Relaxed point defects in Cu2CdSnTe2Se2 (Fmm2)

Each is one defect in a periodic cell, named by the atoms that it adds and removes. Nearby atoms may have rearranged, and its site needn't be the most stable one. Unless it was free, the lattice is the bulk crystal's, which may come from another functional.

Cd in place of one Se atom (Cd7Cu12Se11Sn6Te12, charge -4), loosely relaxed in r2SCAN+rVV10:
48
Lattice="-4.2546 8.5413 5.9196 -4.2546 8.5413 -5.9196 -8.5093 -8.5413 0" pbc="T T T"
Cu -6.381 6.31 -5.817
Se -10.701 4.238 -4.859
Se -10.751 -0.022 -4.739
Se -6.367 8.464 -4.663
Cd -8.54 4.328 -3.407
Sn -4.549 4.787 -3.333
Sn -8.649 0 -3.187
Sn -12.805 4.076 -3.053
Sn -8.478 8.543 -3.134
Cd -4.278 8.518 -2.934
Te -12.76 6.56 -1.55
Te -8.287 -2.201 -1.514
Te -8.252 2.199 -1.511
Te -4.199 2.477 -1.503
Te -8.427 6.36 -1.424
Te -8.454 10.672 -1.384
Te -12.594 1.94 -0.901
Te -4.03 6.591 -0.881
Cu -10.754 10.443 -0.282
Cu -10.276 2.462 -0.133
Cu -14.848 6.408 -0.096
Cu -10.665 6.42 -0.112
Cu -10.237 -2.484 -0.015
Cu -6.239 -2.149 0.056
Cu -2.203 2.048 0.064
Cu -6.184 2.199 0.056
Cu -6.379 6.484 0.171
Cu -6.41 10.619 0.218
Cd -10.933 -0.005 0.624
Se -10.788 12.541 0.878
Se -6.212 0.014 1.137
Se -6.514 12.862 1.129
Se -6.528 4.287 1.227
Se -10.627 4.371 1.191
Se -10.82 8.502 1.165
Se -2.242 4.167 1.261
Se -6.73 8.536 1.379
Cd -8.767 -0.145 2.163
Cd -12.91 4.148 2.646
Sn -4.381 8.584 2.628
Cd -4.369 4.373 2.779
Sn -8.587 4.267 2.854
Cd -8.848 8.773 2.912
Te -8.627 1.87 4.263
Te -8.437 6.487 4.498
Te -12.859 2.119 4.551
Te -4.311 6.5 4.56
Cu -10.641 2.074 5.843

Cd in place of one Te atom (Cd7Cu12Se12Sn6Te11, charge -2), relaxed in r2SCAN+rVV10:
48
Lattice="-4.2546 8.5413 5.9196 -4.2546 8.5413 -5.9196 -8.5093 -8.5413 0" pbc="T T T"
Cu -10.38 2.18 -5.561
Se -6.31 4.358 -4.818
Se -10.495 -0.062 -4.744
Se -10.704 4.346 -4.691
Sn -8.37 8.425 -3.528
Cd -12.698 0.067 -3.195
Sn -4.248 4.296 -3.214
Cd -8.451 4.43 -3.186
Sn -8.468 -0.001 -3.114
Sn -12.796 4.318 -3.123
Te -8.509 -2.217 -1.493
Te -8.543 2.21 -1.461
Te -8.568 10.54 -1.523
Te -4.279 2.134 -1.44
Te -12.793 2.177 -1.37
Te -12.721 6.434 -1.36
Te -4.285 6.417 -1.436
Te -8.617 6.484 -1.37
Cd -8.482 -6.427 -0.797
Cu -10.626 -2.012 -0.1
Cu -6.441 6.27 -0.091
Cu -6.423 -2.077 -0.03
Cu -10.634 2.14 -0.001
Cu -6.432 2.07 -0.03
Cu -14.844 6.261 0.037
Cu -6.497 10.608 -0.035
Cu -10.631 10.704 -0.027
Cu -10.657 6.35 0.147
Cu -2.466 2.293 0.291
Se -1.432 0.223 0.602
Se -6.403 8.405 1.04
Se -10.591 -4.123 1.147
Se -10.836 0.027 1.147
Se -6.498 4.202 1.143
Se -6.562 -0.003 1.19
Se -10.703 8.563 1.182
Se -10.672 4.2 1.284
Se -6.35 12.687 1.251
Cd -8.478 8.511 2.648
Cd -8.704 -0.001 2.683
Cd -4.311 4.165 2.701
Sn -8.535 4.315 2.782
Sn -4.439 8.79 2.796
Cd -12.745 3.861 3.019
Te -4.054 6.362 4.326
Te -8.551 2.153 4.514
Te -8.467 6.453 4.586
Cu -6.175 6.468 5.7

Cd in place of one Te atom (Cd7Cu12Se12Sn6Te11, charge -4), loosely relaxed in r2SCAN+rVV10:
48
Lattice="-4.2546 8.5413 5.9196 -4.2546 8.5413 -5.9196 -8.5093 -8.5413 0" pbc="T T T"
Cu -10.185 2.25 -5.515
Se -10.495 -0.005 -4.762
Se -6.253 4.426 -4.821
Se -10.21 4.479 -4.705
Sn -12.74 3.942 -3.548
Sn -8.362 8.382 -3.412
Cd -12.75 0.165 -3.237
Sn -4.207 4.349 -3.227
Sn -8.523 0.017 -3.035
Cd -8.243 4.575 -3.029
Te -12.74 6.126 -1.551
Te -8.528 -2.292 -1.484
Te -4.36 2.147 -1.535
Te -4.314 6.502 -1.505
Te -8.569 2.277 -1.418
Te -8.557 10.575 -1.44
Te -12.821 2.134 -1.283
Te -8.618 6.537 -1.142
Cd -8.474 -6.044 -0.324
Cu -6.399 -2.079 -0.085
Cu -10.663 -1.989 -0.112
Cu -6.451 2.111 -0.011
Cu -10.654 2.162 0.047
Cu -14.787 6.309 -0.026
Cu -6.365 6.309 0.008
Cu -10.664 10.731 0.005
Cu -10.816 6.314 0.126
Cu -6.484 10.626 0.062
Cu -2.615 2.447 0.255
Se -1.605 0.37 0.637
Se -10.746 0.033 1.188
Se -6.489 0.003 1.154
Se -6.519 4.22 1.198
Se -2.479 4.556 1.198
Se -6.314 8.437 1.16
Se -10.809 8.553 1.179
Se -14.818 4.198 1.261
Se -10.763 4.201 1.341
Cd -8.523 8.524 2.55
Cd -8.602 -0.201 2.711
Sn -8.592 4.296 2.77
Sn -12.826 0.454 2.852
Cd -4.452 4.276 2.888
Cd -12.788 3.67 3.1
Te -8.506 2.08 4.422
Te -4.092 6.554 4.411
Te -8.46 6.49 4.479
Cu -6.242 6.593 5.732

Cd in place of one Sn atom (Cd7Cu12Se12Sn5Te12, charge -2), loosely relaxed in r2SCAN+rVV10:
48
Lattice="-4.2546 8.5413 5.9196 -4.2546 8.5413 -5.9196 -8.5093 -8.5413 0" pbc="T T T"
Cu -6.366 6.377 -5.899
Se -10.587 -0.029 -4.757
Se -6.341 4.227 -4.736
Se -10.724 4.256 -4.731
Se -6.485 8.523 -4.74
Cd -8.54 4.319 -3.225
Sn -4.258 4.291 -3.15
Cd -4.284 8.569 -3.219
Sn -8.537 0.02 -3.144
Sn -12.802 4.296 -3.144
Sn -8.541 8.565 -3.138
Te -8.464 -2.152 -1.453
Te -12.751 2.16 -1.385
Te -8.467 2.174 -1.418
Te -4.227 2.153 -1.382
Te -12.732 6.443 -1.396
Te -8.489 6.422 -1.395
Te -4.219 6.427 -1.383
Te -8.491 10.735 -1.433
Cu -6.373 -2.169 0.006
Cu -10.571 -2.138 -0.007
Cu -10.599 2.085 -0.017
Cu -6.355 2.125 0.022
Cu -2.105 2.14 0.038
Cu -14.863 6.378 -0.008
Cu -10.622 6.383 0.03
Cu -6.353 6.4 0.018
Cu -6.394 10.639 0.019
Cu -14.872 10.659 0.003
Cu -10.599 10.653 -0.009
Se -10.671 -0.021 1.127
Se -10.618 -4.259 1.194
Se -6.338 -0.029 1.169
Se -10.584 4.228 1.159
Se -6.469 4.262 1.181
Se -10.72 8.53 1.186
Se -6.38 8.521 1.15
Se -6.442 12.782 1.179
Cd -8.586 0.029 2.657
Cd -12.775 4.17 2.742
Cd -8.482 8.568 2.671
Cd -4.271 8.572 2.731
Sn -8.536 4.292 2.777
Cd -4.292 4.424 2.761
Te -8.485 2.146 4.524
Te -8.49 6.431 4.53
Te -12.749 2.131 4.566
Te -4.244 6.468 4.574

Sn in place of one Se atom (Cd6Cu12Se11Sn7Te12, charge -2), relaxed in r2SCAN+rVV10:
48
Lattice="-4.2546 8.5413 5.9196 -4.2546 8.5413 -5.9196 -8.5093 -8.5413 0" pbc="T T T"
Se -10.651 -0.025 -4.751
Se -10.769 4.218 -4.742
Se -6.37 8.386 -4.7
Cd -8.533 4.328 -3.313
Sn -8.583 0.014 -3.157
Sn -4.512 4.686 -3.156
Cd -12.756 0.006 -3.057
Sn -12.875 4.287 -3.141
Sn -8.46 8.533 -3.144
Te -8.294 -2.189 -1.488
Te -8.361 2.199 -1.457
Te -4.222 2.365 -1.419
Te -12.674 6.412 -1.356
Te -8.344 6.387 -1.387
Te -8.494 10.682 -1.414
Te -12.757 2.232 -1.324
Te -3.905 6.697 -0.943
Cu -10.527 2.347 -0.184
Cu -10.727 10.514 -0.207
Cu -2.158 1.942 0.023
Cu -14.849 6.389 -0.015
Cu -10.505 6.414 -0.004
Cu -10.188 -2.363 0.149
Cu -6.252 -2.196 0.072
Cu -6.276 2.158 0.057
Cu -6.241 6.514 0.13
Cu -6.417 10.689 0.097
Cu -10.625 14.787 0.054
Sn -10.783 0.068 0.835
Se -10.726 12.573 1.011
Se -6.235 -0.03 1.162
Se -2.16 4.1 1.178
Se -10.603 4.316 1.162
Se -6.495 4.299 1.188
Se -10.775 8.517 1.166
Se -6.56 12.848 1.207
Se -6.563 8.6 1.322
Cd -8.593 -0.254 2.475
Cd -12.877 4.184 2.646
Cd -4.32 4.339 2.732
Sn -4.33 8.54 2.71
Sn -8.561 4.261 2.781
Cd -8.723 8.702 2.856
Te -8.593 1.977 4.328
Te -12.812 2.115 4.534
Te -8.449 6.421 4.503
Te -4.265 6.434 4.559
Cu -10.633 2.093 5.875

Sn in place of one Se atom (Cd6Cu12Se11Sn7Te12, charge -1, atomic moments summing to 0.7 μB), relaxed in r2SCAN+rVV10:
48
Lattice="-4.2546 8.5413 5.9196 -4.2546 8.5413 -5.9196 -8.5093 -8.5413 0" pbc="T T T"
Se -6.44 4.086 -4.873
Se -10.643 -0.032 -4.764
Se -10.753 4.195 -4.724
Se -6.379 8.398 -4.687
Cd -8.522 4.326 -3.282
Sn -8.578 0.003 -3.174
Cd -12.745 0.02 -3.101
Sn -12.818 4.297 -3.117
Sn -4.463 4.591 -3.126
Sn -8.457 8.537 -3.121
Te -8.266 -2.184 -1.488
Te -8.356 2.165 -1.435
Te -4.216 2.315 -1.393
Te -8.393 6.387 -1.38
Te -12.718 6.465 -1.402
Te -8.497 10.697 -1.405
Te -12.78 2.202 -1.315
Te -3.986 6.644 -1.044
Cu -10.533 2.345 -0.202
Cu -10.699 10.546 -0.131
Cu -10.267 -2.456 -0.036
Cu -14.874 6.386 -0.04
Cu -10.58 6.383 -0.024
Cu -10.604 14.814 0.036
Cu -6.249 -2.214 0.109
Cu -2.148 1.959 0.057
Cu -6.279 2.13 0.076
Cu -6.282 6.484 0.092
Cu -6.432 10.686 0.105
Sn -10.731 -0.028 0.825
Se -6.223 -0.045 1.181
Se -2.113 4.112 1.224
Se -10.61 4.282 1.178
Se -6.492 4.284 1.179
Se -10.77 8.501 1.161
Se -6.554 12.856 1.189
Se -6.556 8.58 1.291
Cd -8.548 -0.053 2.53
Cd -12.893 4.195 2.659
Cd -4.323 4.341 2.734
Sn -4.332 8.601 2.679
Sn -8.546 4.299 2.78
Cd -8.707 8.68 2.836
Te -8.569 2.073 4.416
Te -12.824 2.134 4.54
Te -8.454 6.434 4.526
Te -4.265 6.474 4.511
Cu -10.661 2.08 5.879

Sn in place of one Te atom (Cd6Cu12Se12Sn7Te11, charge -2), loosely relaxed in r2SCAN+rVV10:
48
Lattice="-4.2546 8.5413 5.9196 -4.2546 8.5413 -5.9196 -8.5093 -8.5413 0" pbc="T T T"
Se -10.569 0.042 -4.827
Se -6.516 8.559 -4.796
Se -10.682 4.28 -4.725
Se -6.373 4.255 -4.75
Cd -12.794 0.062 -3.327
Sn -12.788 4.293 -3.165
Cd -8.536 4.334 -3.157
Sn -4.269 4.314 -3.198
Sn -8.558 -0.046 -3.142
Sn -8.559 8.487 -3.139
Te -4.212 6.466 -1.454
Te -8.476 -2.195 -1.436
Te -12.749 2.142 -1.417
Te -8.498 2.131 -1.429
Te -4.244 2.179 -1.433
Te -12.746 6.446 -1.414
Te -8.43 10.671 -1.422
Te -8.488 6.407 -1.299
Cu -14.91 6.434 -0.06
Cu -10.597 -2.157 -0.023
Cu -6.372 -2.148 -0.007
Cu -10.611 2.068 -0.01
Cu -6.358 2.121 -0.028
Cu -2.16 2.128 0.02
Cu -6.294 6.388 0.002
Cu -14.74 10.699 -0.028
Cu -10.524 10.66 0.013
Cu -10.614 14.937 -0.009
Cu -10.658 6.377 0.056
Cu -6.346 10.659 0.061
Se -10.618 4.208 1.149
Se -6.472 4.242 1.147
Se -6.47 12.848 1.138
Se -10.624 -4.274 1.174
Se -10.774 -0.047 1.156
Se -6.373 -0.015 1.15
Se -10.713 8.529 1.196
Se -6.278 8.507 1.189
Cd -8.603 0.032 2.642
Sn -8.558 4.281 2.743
Cd -4.309 4.28 2.704
Cd -8.475 8.566 2.666
Cd -12.819 4.01 2.781
Sn -12.766 0.237 2.927
Te -8.392 2.144 4.499
Te -8.493 6.427 4.505
Te -4.27 6.403 4.457
Sn -12.719 2.222 4.802

Sn in place of one Te atom (Cd6Cu12Se12Sn7Te11, charge -1, atomic moments summing to 0.6 μB), relaxed in r2SCAN+rVV10:
48
Lattice="-4.2546 8.5413 5.9196 -4.2546 8.5413 -5.9196 -8.5093 -8.5413 0" pbc="T T T"
Cu -10.554 2.151 -5.802
Se -10.556 -0.014 -4.762
Se -6.343 4.235 -4.763
Se -10.684 4.312 -4.722
Se -6.49 8.493 -4.74
Cd -12.773 0.037 -3.256
Cd -8.501 4.321 -3.187
Sn -4.249 4.303 -3.198
Sn -8.508 -0.011 -3.137
Sn -12.769 4.294 -3.141
Sn -8.564 8.529 -3.144
Te -8.481 -2.162 -1.452
Te -12.755 2.147 -1.399
Te -8.48 2.154 -1.412
Te -4.189 2.152 -1.433
Te -8.481 6.426 -1.358
Te -4.213 6.427 -1.422
Te -12.733 6.454 -1.419
Te -8.486 10.69 -1.434
Cu -14.885 6.416 -0.059
Cu -10.586 -2.143 -0.013
Cu -6.366 -2.138 -0.046
Cu -10.61 2.088 -0.009
Cu -6.334 2.11 -0.026
Cu -10.637 6.374 0.029
Cu -6.319 6.377 0.002
Cu -6.39 10.647 0.033
Cu -10.626 10.657 -0.037
Cu -10.603 14.913 -0.019
Cu -2.184 2.107 0.144
Se -6.343 -0.023 1.138
Se -10.609 4.23 1.146
Se -6.472 4.236 1.144
Se -6.466 12.827 1.116
Se -10.587 -4.271 1.179
Se -10.768 -0.03 1.161
Se -10.707 8.532 1.164
Se -6.295 8.499 1.167
Cd -8.578 0.023 2.627
Sn -8.556 4.287 2.73
Cd -4.303 4.305 2.689
Cd -8.488 8.551 2.65
Cd -12.83 4.066 2.751
Sn -12.797 0.219 2.883
Te -8.527 2.145 4.485
Te -8.477 6.418 4.492
Te -4.246 6.425 4.456
Sn -12.743 2.262 4.766

Sn in place of one Cu atom (Cd6Cu11Se12Sn7Te12, charge +3), loosely relaxed in r2SCAN+rVV10:
48
Lattice="-4.2546 8.5413 5.9196 -4.2546 8.5413 -5.9196 -8.5093 -8.5413 0" pbc="T T T"
Se -6.289 4.263 -4.739
Se -6.51 8.49 -4.743
Se -10.596 -0.126 -4.634
Se -10.69 4.368 -4.618
Sn -8.399 0.037 -3.066
Sn -12.914 4.283 -3.079
Cd -8.381 4.315 -3.133
Sn -4.242 4.295 -3.134
Sn -8.562 8.549 -3.138
Cd -4.422 8.544 -3.145
Te -8.504 -2.14 -1.388
Te -12.761 2.138 -1.373
Te -4.259 2.136 -1.409
Te -8.481 2.173 -1.357
Te -12.718 6.449 -1.394
Te -8.501 6.448 -1.364
Te -4.213 6.41 -1.374
Te -8.492 10.718 -1.42
Cu -6.365 -2.157 -0.04
Cu -10.609 -2.139 0.03
Cu -10.625 2.101 -0.017
Cu -6.36 2.116 0.038
Cu -14.858 6.382 -0.045
Cu -10.624 6.36 0.027
Cu -6.357 6.372 -0.016
Cu -6.394 10.64 0.014
Cu -10.613 14.915 0.011
Cu -2.234 2.098 0.134
Cu -10.497 10.645 0.137
Se -10.723 -0.001 1.146
Se -6.33 -0.043 1.144
Se -10.594 4.215 1.133
Se -6.467 4.262 1.145
Se -6.348 8.503 1.124
Se -6.491 12.799 1.118
Se -10.614 -4.275 1.153
Se -10.694 8.488 1.168
Cd -8.54 -0.061 2.618
Cd -12.794 4.43 2.573
Cd -4.306 4.324 2.688
Sn -8.532 4.396 2.698
Cd -8.505 8.545 2.7
Sn -4.292 8.455 2.69
Te -13.062 2.182 4.376
Te -8.214 2.153 4.429
Te -8.471 6.429 4.542
Te -4.244 6.43 4.535
Sn -10.65 2.123 5.79

Sn in place of one Cu atom (Cd6Cu11Se12Sn7Te12, charge +1), relaxed in r2SCAN+rVV10:
48
Lattice="-4.2546 8.5413 5.9196 -4.2546 8.5413 -5.9196 -8.5093 -8.5413 0" pbc="T T T"
Cu -6.363 6.361 -5.851
Sn -10.473 2.135 -5.43
Se -6.515 8.514 -4.753
Se -6.335 4.224 -4.731
Se -10.658 -0.62 -4.63
Cd -8.531 4.356 -3.181
Cd -4.361 8.483 -3.199
Sn -8.587 8.568 -3.162
Sn -8.565 -0.069 -3.149
Sn -4.263 4.262 -3.145
Sn -12.817 4.379 -3.144
Te -8.527 2.141 -1.46
Te -12.725 2.153 -1.498
Te -8.484 -2.159 -1.385
Te -4.22 2.148 -1.386
Te -4.239 6.383 -1.369
Te -12.76 6.463 -1.38
Te -8.475 6.47 -1.363
Te -8.446 10.694 -1.416
Cu -6.342 -1.736 -0.156
Cu -6.393 2.28 -0.087
Cu -14.873 5.988 -0.115
Cu -10.61 -2.167 0.004
Cu -10.639 2.104 -0.046
Cu -2.108 2.108 0.042
Cu -10.625 6.391 -0.009
Cu -6.345 6.432 0.025
Cu -6.321 10.528 -0.05
Cu -10.536 10.648 0.025
Se -10.745 -0.016 1.121
Se -10.624 4.232 1.103
Se -6.506 4.323 1.149
Se -10.599 -4.29 1.161
Se -6.386 0.223 1.168
Se -10.757 8.512 1.157
Se -6.316 8.501 1.209
Se -6.442 12.567 1.216
Se -6.479 -3.665 1.277
Cd -8.59 -0.022 2.643
Cd -12.753 4.298 2.684
Cd -4.317 4.258 2.658
Sn -8.587 4.374 2.709
Cd -8.568 8.593 2.683
Sn -4.241 8.486 2.78
Te -8.338 2.181 4.399
Te -12.739 2.13 4.533
Te -4.263 6.345 4.535
Te -8.443 6.462 4.51

Sn in place of one Cu atom (Cd6Cu11Se12Sn7Te12, charge +2, atomic moments summing to 0.7 μB), loosely relaxed in r2SCAN+rVV10:
48
Lattice="-4.2546 8.5413 5.9196 -4.2546 8.5413 -5.9196 -8.5093 -8.5413 0" pbc="T T T"
Cu -6.362 6.366 -5.869
Sn -10.616 2.12 -5.707
Se -6.492 8.51 -4.753
Se -6.319 4.241 -4.736
Se -10.619 -0.447 -4.613
Se -10.716 4.675 -4.608
Cd -8.458 4.343 -3.157
Cd -4.382 8.51 -3.156
Sn -8.554 8.571 -3.154
Sn -8.477 -0.022 -3.106
Sn -4.264 4.27 -3.136
Sn -12.868 4.35 -3.097
Te -8.474 -2.149 -1.38
Te -4.238 2.142 -1.383
Te -12.749 2.154 -1.438
Te -8.519 2.161 -1.42
Te -4.225 6.386 -1.366
Te -12.731 6.473 -1.374
Te -8.481 6.47 -1.37
Te -8.476 10.71 -1.413
Cu -6.332 -1.911 -0.075
Cu -14.87 6.14 -0.087
Cu -10.601 -2.164 0.008
Cu -10.641 2.1 -0.037
Cu -6.386 2.195 -0.038
Cu -10.606 6.391 0.013
Cu -6.352 6.376 0.003
Cu -6.364 10.554 -0.014
Cu -2.138 2.1 0.063
Cu -10.542 10.649 0.066
Se -10.735 -0.016 1.117
Se -10.599 4.231 1.099
Se -10.595 -4.291 1.15
Se -6.365 0.111 1.177
Se -6.489 4.277 1.154
Se -10.72 8.511 1.165
Se -6.329 8.477 1.165
Se -6.475 12.655 1.166
Cd -8.585 -0.025 2.641
Cd -12.765 4.394 2.601
Cd -4.301 4.287 2.668
Sn -8.569 4.39 2.707
Sn -4.26 8.461 2.728
Cd -8.533 8.584 2.693
Te -12.882 2.165 4.4
Te -8.321 2.175 4.423
Te -4.263 6.387 4.532
Te -8.444 6.457 4.525

Sn in place of one Cd atom (Cd5Cu12Se12Sn7Te12, charge +2), loosely relaxed in r2SCAN+rVV10:
48
Lattice="-4.2546 8.5413 5.9196 -4.2546 8.5413 -5.9196 -8.5093 -8.5413 0" pbc="T T T"
Se -10.736 4.247 -4.753
Se -6.342 4.247 -4.771
Se -6.44 8.51 -4.758
Se -10.644 -0.03 -4.72
Sn -4.262 4.219 -3.222
Cd -8.542 4.309 -3.237
Sn -12.817 4.374 -3.204
Sn -4.291 8.564 -3.167
Sn -8.48 0.03 -3.088
Sn -8.585 8.561 -3.122
Te -8.493 -2.14 -1.402
Te -12.723 2.193 -1.393
Te -8.474 2.19 -1.39
Te -4.245 2.154 -1.387
Te -12.714 6.441 -1.358
Te -8.481 6.418 -1.395
Te -4.218 6.395 -1.405
Te -8.477 10.709 -1.412
Cu -6.38 -2.174 0.012
Cu -10.606 -2.137 0.022
Cu -10.59 2.113 0.016
Cu -6.359 2.124 0.033
Cu -2.103 2.095 -0.011
Cu -14.864 6.408 -0.009
Cu -10.589 6.41 0.043
Cu -6.351 6.385 0
Cu -14.878 10.647 0.015
Cu -6.357 10.626 -0.007
Cu -10.591 10.665 -0.005
Cu -10.616 14.926 -0.011
Se -6.34 -0.031 1.144
Se -2.12 4.241 1.136
Se -6.448 12.786 1.125
Se -10.729 -0.012 1.169
Se -10.581 4.259 1.167
Se -6.48 4.258 1.172
Se -10.731 8.547 1.17
Se -6.325 8.509 1.163
Cd -8.534 0.032 2.696
Cd -12.788 4.282 2.682
Cd -4.304 4.307 2.696
Cd -8.525 8.555 2.692
Sn -8.532 4.281 2.792
Sn -4.28 8.567 2.775
Te -8.482 2.139 4.55
Te -12.737 2.159 4.514
Te -8.506 6.437 4.536
Te -4.228 6.43 4.512

Sn in place of one Cd atom (Cd5Cu12Se12Sn7Te12, charge +1, atomic moments summing to 0.7 μB), relaxed in r2SCAN+rVV10:
48
Lattice="-4.2546 8.5413 5.9196 -4.2546 8.5413 -5.9196 -8.5093 -8.5413 0" pbc="T T T"
Se -10.429 -0.016 -4.79
Se -10.729 4.25 -4.757
Se -6.342 4.253 -4.764
Se -6.647 8.529 -4.805
Sn -4.286 8.547 -3.328
Sn -12.788 4.303 -3.166
Cd -8.541 4.303 -3.237
Sn -4.285 4.265 -3.177
Sn -8.409 0.026 -3.12
Sn -8.665 8.562 -3.135
Te -8.502 -2.135 -1.413
Te -12.741 2.141 -1.378
Te -8.477 2.18 -1.399
Te -4.243 2.173 -1.383
Te -12.709 6.405 -1.373
Te -8.482 6.417 -1.408
Te -4.231 6.421 -1.377
Te -8.479 10.711 -1.419
Cu -6.391 -2.163 0.008
Cu -10.609 -2.138 0.029
Cu -10.597 2.109 0.007
Cu -6.362 2.128 0.028
Cu -2.106 2.12 -0.003
Cu -14.844 6.389 0.001
Cu -10.586 6.402 0.035
Cu -6.366 6.397 0.014
Cu -6.376 10.636 0.019
Cu -14.842 10.665 0.002
Cu -10.582 10.666 -0.001
Cu -10.627 14.925 0.003
Se -6.421 -0.024 1.15
Se -10.599 -4.292 1.162
Se -10.745 -0.01 1.175
Se -10.582 4.249 1.163
Se -6.473 4.268 1.172
Se -10.646 8.541 1.169
Se -6.329 8.516 1.183
Se -6.469 12.792 1.158
Cd -8.581 0.009 2.723
Cd -12.787 4.277 2.686
Cd -4.293 4.324 2.701
Cd -8.498 8.559 2.74
Sn -8.531 4.283 2.773
Sn -4.283 8.57 2.791
Te -8.46 2.148 4.528
Te -12.728 2.162 4.541
Te -8.509 6.405 4.532
Te -4.227 6.439 4.544

Cd in place of one Cu atom (Cd13Cu23Se24Sn12Te24, charge +1), relaxed in r2SCAN+rVV10:
96
Lattice="0 -12.8119 5.9196 8.5093 0 -11.8391 8.5093 0 11.8391" pbc="T T T"
Sn 8.507 -4.263 -9.059
Cd 8.428 -0.008 -9.078
Te 8.496 -6.397 -7.303
Te 8.518 -2.144 -7.29
Cu 6.398 -2.152 -5.899
Cu 10.635 -2.121 -5.889
Se 6.442 -8.544 -4.752
Se 6.477 -0.009 -4.768
Se 6.3 -4.277 -4.733
Se 10.709 -4.236 -4.726
Se 10.579 -8.37 -4.627
Cd 4.257 -0.095 -3.306
Cd 8.502 -4.244 -3.226
Sn 8.453 -8.519 -3.101
Sn 4.242 -4.282 -3.139
Sn 12.768 -4.259 -3.129
Te 8.509 -10.668 -1.37
Te 4.261 -6.413 -1.387
Te 8.505 -6.368 -1.39
Te 12.758 -6.374 -1.354
Te 4.245 -2.137 -1.395
Te 8.509 -2.13 -1.383
Te 12.763 -2.115 -1.391
Cu 6.364 -10.682 0.017
Cu 10.649 -10.681 0.03
Cu 6.398 -6.405 0.023
Cu 10.613 -6.41 0.028
Cu 2.111 -2.229 -0.024
Cu 6.37 -2.146 0.006
Cu 10.651 -2.146 0.022
Cu 14.87 -2.142 0.026
Se 2.198 -8.558 1.143
Se 10.564 -12.807 1.186
Se 6.318 -8.538 1.166
Se 10.704 -8.541 1.173
Se 14.794 -8.544 1.166
Se 2.058 -4.32 1.189
Se 6.447 -4.269 1.177
Se 10.559 -4.274 1.185
Se 14.967 -4.272 1.176
Se 6.315 -0.016 1.181
Se 10.704 -0.004 1.169
Se 14.8 -0.002 1.185
Se 2.178 -0.181 1.296
Cd 12.764 -12.809 2.697
Sn 4.254 -8.475 2.735
Cd 8.512 -8.522 2.697
Cd 4.259 -4.263 2.697
Cd 12.765 -4.266 2.692
Sn 8.509 -12.808 2.787
Sn 12.751 -8.528 2.783
Sn 8.502 -4.267 2.783
Sn 4.302 -0.02 2.824
Sn 12.743 0 2.784
Te 4.473 -10.703 4.374
Te 8.523 -10.655 4.519
Te 12.712 -10.676 4.517
Te 4.279 -6.387 4.537
Te 8.52 -6.404 4.532
Te 12.763 -6.388 4.527
Te 8.51 -2.124 4.519
Te 12.777 -2.141 4.525
Te 4.257 -2.158 4.553
Cd 2.125 -10.685 5.864
Cu 6.405 -6.395 5.944
Cu 10.654 -6.412 5.945
Cu 14.869 -6.409 5.944
Cu 2.142 -6.324 5.897
Cu 6.401 -2.152 5.937
Cu 10.639 -2.161 5.91
Cu 6.463 -10.681 6.007
Cu 10.612 -10.679 5.953
Cu 14.801 -10.68 5.96
Se 6.466 -8.527 7.107
Se 10.561 -8.543 7.101
Se 6.315 -4.273 7.111
Se 10.703 -4.272 7.091
Se 6.438 -0.013 7.077
Se 10.56 -0.012 7.061
Cd 8.523 -12.804 8.621
Cd 12.754 -8.531 8.617
Cd 8.517 -4.28 8.618
Sn 8.502 -0.06 8.648
Cd 4.328 -8.497 8.681
Sn 8.519 -8.544 8.711
Te 12.768 -10.662 10.436
Te 8.504 -6.399 10.445
Te 8.482 -2.15 10.448
Te 4.244 -10.665 10.45
Te 8.49 -10.681 10.455
Cu 10.645 -10.69 11.828
Cu 10.629 -6.427 11.831
Cu 6.359 -10.684 11.86
Cu 6.398 -6.409 11.864
Cd 8.509 -8.432 14.461
Te 8.295 -10.644 16.208
